Relaxed surfaces of Sb2Bi2Se5Te (P-1)

Miller indices refer to the conventional cell with roughly a = 7.2 Å, b = 12.4 Å, c = 13.8 Å, alpha = 81.3°, beta = 85.7°, gamma = 90.1°. A slab's termination, or an adsorbate's site, needn't be the most stable one. Unless it was free, the lattice is the bulk crystal's, which may come from another functional.

A (001) slab (8 Bi, 8 Sb, 20 Se and 4 Te atoms), relaxed in r2SCAN+rVV10:
40
Lattice="7.2041 0 0 -0.0145 12.3501 0 0 0 25.5109" pbc="T T F"
Te 2.832 9.153 7.239
Te 2.735 1.141 7.262
Se 3.223 5.121 7.37
Se 6.408 2.991 7.506
Se 6.428 7.197 7.505
Se 6.459 11.39 7.561
Sb 4.167 3.202 8.834
Sb 4.2 7.066 8.807
Sb 0.332 1.137 8.914
Bi 0.366 9.124 8.994
Bi 4.013 11.315 9.026
Se 5.231 9.329 11.043
Se 1.657 11.319 11.029
Se 5.245 0.978 11.093
Se 1.665 3.157 11.071
Se 5.182 5.142 11.104
Se 1.616 7.184 11.054
Bi 2.747 1.059 12.729
Sb 2.978 5.113 12.681
Bi 2.744 9.252 12.722
Bi 6.542 3.08 12.782
Bi 6.53 7.238 12.789
Sb 6.297 11.376 12.83
Se 0.42 0.982 14.44
Se 4.044 3.162 14.418
Se 4.093 11.348 14.407
Se 0.413 5.171 14.482
Se 4.044 7.16 14.468
Se 0.454 9.306 14.457
Bi 5.261 5.174 16.485
Bi 1.704 7.366 16.517
Sb 1.753 3.002 16.597
Sb 5.122 0.937 16.677
Sb 5.074 9.423 16.704
Se 2.816 5.1 17.95
Se 2.881 1.148 18.005
Se 2.846 9.292 18.006
Se 6.051 11.368 18.141
Te 6.554 2.998 18.249
Te 6.442 7.337 18.272
